Relaxed structures: Fm-3m Rh(100) on Fd-3m C(100)

9 cells of Rh(100) on 10 of C(100), with [01-1] along [01-2]; the film is strained by −1.1% and −1.1% in the plane and +1.1% along its normal. The learned potential PET-MAD placed the film on the substrate, for up to three pairs of terminations. DFT then relaxed up to 6 Å on each side of the interface, with the rest of the substrate held and the rest of the film rigid, and the same atoms of each slab alone.

The interface (C160H20Rh63), relaxed in r2SCAN+rVV10:
243
Lattice="2.5165 7.5494 0 -7.5494 2.5165 0 0 0 40.96" pbc="T T F"
H -2.762 1.26 6.738
H -0.246 1.26 6.738
H -5.279 3.776 6.738
H -2.762 3.776 6.738
H -0.246 3.776 6.738
H -5.279 6.292 6.738
H -2.762 6.293 6.738
H -0.246 6.292 6.738
H -5.279 8.809 6.738
H -2.762 8.809 6.738
H -1.362 1.256 7.503
H -6.395 3.772 7.503
H -3.878 3.772 7.503
H -1.362 3.772 7.503
H 1.155 3.772 7.503
H -3.878 6.288 7.503
H -1.362 6.288 7.503
H 1.155 6.288 7.503
H -3.878 8.805 7.503
H -1.362 8.805 7.503
C -2.368 1.259 7.755
C 0.148 1.259 7.755
C -4.884 3.776 7.755
C -2.368 3.775 7.755
C 0.149 3.775 7.755
C -4.884 6.292 7.755
C -2.368 6.292 7.755
C 0.149 6.292 7.755
C -4.884 8.808 7.755
C -2.368 8.808 7.755
C -5.038 2.517 8.59
C -2.522 2.517 8.59
C -0.005 2.517 8.59
C -5.038 5.034 8.59
C -2.522 5.034 8.59
C -0.005 5.033 8.59
C -2.522 7.55 8.59
C -0.005 7.55 8.59
C 2.511 7.55 8.59
C -5.038 7.55 8.59
C -6.293 2.517 9.489
C -3.776 2.517 9.489
C -1.26 2.517 9.489
C -6.293 5.033 9.489
C -3.776 5.033 9.489
C -1.26 5.033 9.489
C 1.257 5.033 9.489
C -3.776 7.55 9.489
C -1.26 7.55 9.489
C 1.257 7.55 9.489
C -3.774 1.258 10.372
C -1.258 1.258 10.372
C -6.291 3.775 10.372
C -3.774 3.775 10.372
C -1.258 3.774 10.372
C 1.259 3.774 10.372
C -3.774 6.291 10.372
C -1.258 6.291 10.372
C 1.259 6.291 10.372
C -3.774 8.807 10.372
C -2.517 1.258 11.26
C 0 1.258 11.26
C -5.033 3.774 11.26
C -2.517 3.774 11.26
C 0 3.774 11.26
C -5.033 6.291 11.26
C -2.517 6.291 11.26
C 0 6.291 11.26
C -5.033 8.807 11.26
C -2.517 8.807 11.26
C 0 0 12.146
C -5.033 2.517 12.146
C -2.517 2.517 12.146
C 0 2.516 12.146
C -5.033 5.033 12.146
C -2.517 5.033 12.146
C 0 5.033 12.146
C -5.033 7.549 12.146
C -2.517 7.549 12.146
C 0 7.549 12.146
C -6.291 2.517 13.036
C -3.775 2.517 13.036
C -1.258 2.517 13.036
C -6.291 5.033 13.036
C -3.775 5.033 13.036
C -1.258 5.033 13.036
C 1.258 5.033 13.036
C -3.775 7.549 13.036
C -1.258 7.549 13.036
C 1.258 7.549 13.036
C -3.775 1.258 13.925
C -1.258 1.258 13.925
C -6.291 3.775 13.925
C -3.775 3.775 13.925
C -1.258 3.775 13.925
C 1.258 3.775 13.925
C -3.775 6.291 13.925
C -1.258 6.291 13.925
C 1.258 6.291 13.925
C -3.775 8.808 13.925
C -2.517 1.258 14.815
C 0 1.258 14.815
C -5.033 3.775 14.815
C -2.517 3.775 14.815
C 0 3.775 14.815
C -5.033 6.291 14.815
C -2.517 6.291 14.815
C 0 6.291 14.815
C -5.033 8.808 14.815
C -2.516 8.808 14.815
C 0 0 15.705
C -5.033 2.517 15.705
C -2.517 2.517 15.705
C 0 2.516 15.705
C -5.033 5.033 15.705
C -2.517 5.033 15.705
C 0 5.033 15.705
C -5.033 7.549 15.705
C -2.517 7.549 15.705
C 0 7.549 15.705
C -6.291 2.517 16.595
C -3.775 2.517 16.595
C -1.258 2.517 16.595
C -6.291 5.033 16.595
C -3.775 5.033 16.595
C -1.258 5.033 16.595
C 1.258 5.033 16.595
C -3.775 7.549 16.595
C -1.258 7.549 16.595
C 1.258 7.549 16.595
C -3.771 1.257 17.488
C -1.263 1.259 17.49
C -6.294 3.784 17.469
C -3.77 3.78 17.485
C -1.265 3.78 17.49
C 1.261 3.784 17.483
C -3.775 6.283 17.483
C -1.253 6.286 17.489
C 1.26 6.286 17.488
C -3.769 8.798 17.472
C -5.034 3.798 18.347
C -2.521 1.255 18.409
C -0.001 1.259 18.356
C -2.521 3.766 18.41
C -0.003 3.8 18.362
C -5.03 6.29 18.384
C -2.511 6.266 18.366
C 0.003 6.302 18.405
C -5.026 8.784 18.355
C -2.511 8.804 18.357
C -5.046 2.572 19.202
C -0.011 2.561 19.214
C -2.497 7.499 19.224
C -5.014 10.014 19.209
C -2.535 2.489 19.322
C -5.048 5.037 19.268
C -2.524 5.024 19.293
C 0.004 5.045 19.285
C -5.008 7.544 19.273
C 0.012 7.571 19.329
C -6.287 2.521 20.08
C -6.335 5.05 20.133
C -3.713 7.536 20.147
C -3.864 2.543 20.182
C -1.224 2.512 20.18
C -3.804 5.046 20.208
C -1.258 5.022 20.218
C 1.286 5.031 20.195
C -1.287 7.541 20.21
C 1.339 7.531 20.177
C -6.67 3.761 20.91
C -3.373 8.823 20.892
C -0.776 1.246 20.968
C 1.242 3.755 21.026
C -3.753 6.322 21.047
C 1.377 6.294 21.049
C -1.769 8.825 20.954
C -1.295 3.743 21.056
C -3.908 3.792 21.051
C -1.233 6.28 21.078
Rh -5.404 3.924 22.535
Rh -4.63 9.174 22.503
Rh -0.029 3.333 22.593
Rh -2.65 3.664 22.6
Rh 0.177 6.019 22.622
Rh -5.043 6.575 22.578
Rh -2.447 6.335 22.683
Rh -1.488 0.935 22.849
Rh -4.153 1.413 22.949
Rh 0.202 1.466 24.729
Rh -1.492 4.766 24.738
Rh -3.301 8.043 24.721
Rh -2.39 2.272 24.83
Rh 1.023 3.964 24.849
Rh -4.073 5.486 24.76
Rh 1.803 6.463 24.836
Rh -0.717 7.297 24.769
Rh -4.915 3.043 24.873
Rh -1.548 0.563 26.691
Rh -4.075 1.377 26.696
Rh -6.585 2.232 26.694
Rh -0.71 3.086 26.684
Rh -3.214 3.91 26.698
Rh -5.75 4.753 26.693
Rh 0.121 5.601 26.696
Rh -2.39 6.417 26.671
Rh -4.889 7.267 26.691
Rh 0.13 1.391 28.612
Rh -2.386 2.23 28.612
Rh -4.902 3.069 28.612
Rh 0.969 3.908 28.612
Rh -1.547 4.747 28.612
Rh -4.064 5.586 28.612
Rh 1.808 6.424 28.612
Rh -0.708 7.263 28.612
Rh -3.225 8.102 28.612
Rh -1.546 0.553 30.524
Rh -4.063 1.392 30.524
Rh -6.579 2.23 30.524
Rh -0.707 3.069 30.524
Rh -3.224 3.908 30.524
Rh -5.74 4.747 30.524
Rh 0.131 5.586 30.524
Rh -2.385 6.424 30.524
Rh -4.902 7.263 30.524
Rh 0.131 1.389 32.432
Rh -2.385 2.228 32.432
Rh -4.902 3.067 32.432
Rh 0.97 3.905 32.432
Rh -1.546 4.744 32.432
Rh -4.063 5.583 32.432
Rh 1.809 6.422 32.432
Rh -0.707 7.261 32.432
Rh -3.224 8.1 32.432
Rh -1.544 0.55 34.269
Rh -4.061 1.389 34.269
Rh -6.577 2.228 34.269
Rh -0.705 3.066 34.269
Rh -3.222 3.905 34.269
Rh -5.738 4.744 34.269
Rh 0.134 5.583 34.269
Rh -2.383 6.422 34.269
Rh -4.899 7.26 34.269

The strained slab of Fm-3m Rh(100) alone (Rh63), relaxed in r2SCAN+rVV10:
63
Lattice="2.5165 7.5494 0 -7.5494 2.5165 0 0 0 25.6" pbc="T T F"
Rh -1.527 0.516 7.089
Rh -4.044 1.355 7.089
Rh -6.56 2.194 7.089
Rh -0.689 3.033 7.089
Rh -3.205 3.871 7.089
Rh -5.721 4.71 7.089
Rh 0.15 5.549 7.089
Rh -2.366 6.388 7.089
Rh -4.883 7.226 7.089
Rh 0.15 1.355 8.951
Rh -2.366 2.194 8.951
Rh -4.883 3.033 8.951
Rh 0.989 3.871 8.951
Rh -1.527 4.71 8.951
Rh -4.044 5.549 8.951
Rh 1.828 6.388 8.951
Rh -0.689 7.227 8.951
Rh -3.205 8.066 8.951
Rh -1.528 0.516 10.866
Rh -4.044 1.355 10.866
Rh -6.561 2.194 10.866
Rh -0.689 3.033 10.866
Rh -3.205 3.872 10.866
Rh -5.722 4.71 10.866
Rh 0.15 5.549 10.866
Rh -2.366 6.388 10.866
Rh -4.883 7.227 10.866
Rh 0.15 1.355 12.801
Rh -2.367 2.194 12.801
Rh -4.883 3.033 12.801
Rh 0.989 3.872 12.801
Rh -1.528 4.71 12.801
Rh -4.044 5.549 12.801
Rh 1.827 6.388 12.801
Rh -0.689 7.227 12.801
Rh -3.205 8.066 12.801
Rh -1.527 0.516 14.714
Rh -4.043 1.355 14.714
Rh -6.56 2.194 14.714
Rh -0.688 3.033 14.714
Rh -3.205 3.872 14.714
Rh -5.721 4.71 14.714
Rh 0.151 5.549 14.714
Rh -2.366 6.388 14.714
Rh -4.882 7.227 14.714
Rh 0.151 1.353 16.621
Rh -2.366 2.191 16.621
Rh -4.882 3.03 16.621
Rh 0.99 3.869 16.621
Rh -1.527 4.708 16.621
Rh -4.043 5.547 16.621
Rh 1.828 6.385 16.621
Rh -0.688 7.224 16.621
Rh -3.204 8.063 16.621
Rh -1.525 0.514 18.458
Rh -4.041 1.352 18.458
Rh -6.558 2.191 18.458
Rh -0.686 3.03 18.458
Rh -3.202 3.869 18.458
Rh -5.719 4.708 18.458
Rh 0.153 5.546 18.458
Rh -2.364 6.385 18.458
Rh -4.88 7.224 18.458
